Relaxed structures from a DFT study of the reaction C11H19O2* + H* → Hthd at a full inhibitor layer of 2,2,6,6-tetramethyl-3,5-heptanedione (enol) (bound by Hthd + NH2* → C11H19O2* + NH3; 1.7 per nm²) on amorphous Si3N4 with 4.3 NH2 and 4.3 NH per nm²

They can include metastable forms and reference structures, such as a clean host or a free molecule. Learned potentials proposed many of the starting structures, and made any amorphous part.

A slab (C11H42N44O2Si31), relaxed in r2SCAN+rVV10 with the first 39 atoms held:
130
Lattice="10.7284 0 0 0.5929 10.8538 0 0 0 30" pbc="T T F"
H 2.188 4.547 6
H 5.754 2.33 6.18
H 10.494 4.261 6.169
H 3.997 7.335 6.398
H 6.981 8.052 6.417
H 3.483 2.948 6.589
H 6.258 10.457 6.727
H 5.228 4.859 6.786
Si 1.007 4.577 6.898
H 1.956 8.568 7.009
H 10.335 1.802 7.178
N 3.734 6.919 7.282
Si 5.192 1.868 7.478
N 3.711 2.662 7.536
N 8.811 6.255 7.483
H 2.967 10.382 7.474
N 5.474 0.144 7.553
H 8.732 0.884 7.606
H 11.187 8.916 7.608
N 0.959 6.191 7.706
Si 7.428 7.49 7.714
N 8.138 0.096 7.828
Si 4.791 5.75 7.882
Si 2.231 7.385 7.867
N 10.335 8.554 8.019
N 1.193 3.546 8.275
Si 10.277 6.88 8.401
N 3.258 10.443 8.433
Si 10.619 2.415 8.501
N 6.178 6.616 8.522
Si 6.697 0.455 8.707
N 6.376 2.136 8.839
Si 2.889 3.427 8.774
Si 9.291 9.658 8.783
Si 8.696 4.95 8.914
N 7.897 8.588 8.904
N 9.094 3.269 8.985
N 3.942 4.813 9.137
N 2.371 7.853 9.543
N 0.553 1.045 9.384
Si 2.271 0.807 9.592
Si 3.478 9.269 9.638
N 9.783 5.984 9.792
Si 7.514 3.037 9.888
N 7.272 4.752 9.899
N 3.04 2.286 10.031
N 4.983 8.659 9.997
Si 6.633 8.939 10.023
Si 6.409 6.214 10.227
N 9.625 10.465 10.278
N 7.098 10.546 10.354
Si 10.565 0.139 10.698
Si 3.908 5.126 10.821
N 3.39 10.582 10.819
Si 1.965 7.117 11.132
N 4.987 6.325 11.224
N 6.973 7.647 11.163
N 2.301 5.391 11.303
Si 10.008 5.76 11.446
N 0.958 9.599 11.515
Si 8.428 10.304 11.498
N 7.84 2.506 11.556
N 4.635 3.832 11.62
Si 4.737 8.003 11.637
Si 3.633 2.501 11.663
N 11.105 7.031 11.813
N 10.556 1.297 11.895
N 10.514 4.169 11.864
N 3.053 8.069 12.145
N 4.729 1.319 12.283
Si 9.656 2.68 12.302
Si 4.298 10.791 12.303
Si 1.442 4.346 12.448
Si 10.637 8.566 12.439
N 8.959 8.844 12.367
H 5.081 4.077 12.498
N 8.628 5.971 12.467
Si 6.482 1.771 12.57
N 2.206 2.788 12.632
Si 7.931 7.501 12.565
N 5.171 9.354 12.684
Si 2.109 9.454 12.802
N 7.266 0.275 12.878
H 6.113 9.578 12.984
Si 1.071 1.534 13.093
N 2.205 0.134 13.304
H 8.806 5.536 13.364
H 4.809 6.391 13.63
H 7.73 0.094 13.758
N 0.851 8.935 13.843
N 10.429 2.371 13.935
N 6.336 2.827 13.913
N 1.356 4.983 14.048
O 7.038 7.535 13.993
H 0.989 5.923 14.144
H 7.139 3.321 14.273
H 5.69 2.578 14.647
H 10.616 3.15 14.558
H 2.201 4.88 14.591
C 4.571 6.131 14.656
H 0.875 8.35 14.66
H 4.681 5.047 14.754
H 3.529 6.406 14.823
O 9.87 7.096 14.835
H 4.955 8.835 14.875
C 6.898 6.904 15.162
C 5.459 6.862 15.666
C 4.986 8.318 15.832
C 7.905 6.432 15.95
C 9.324 6.671 15.851
H 1.35 6.639 16.131
H 3.978 8.317 16.256
H 10.845 4.459 16.378
H 5.643 8.862 16.515
H 7.58 5.972 16.867
H 0.733 8.106 16.904
H 5.652 5.125 16.986
C 5.303 6.16 17.016
C 0.807 7.02 16.995
C 10.154 6.381 17.119
C 10.298 4.855 17.235
H 9.327 4.359 17.289
H 4.24 6.14 17.266
H 5.821 6.687 17.82
H 1.394 6.795 17.888
H 10.853 4.608 18.144
H 9.24 8.002 18.262
C 9.47 6.94 18.375
H 8.546 6.416 18.619
H 10.143 6.829 19.228
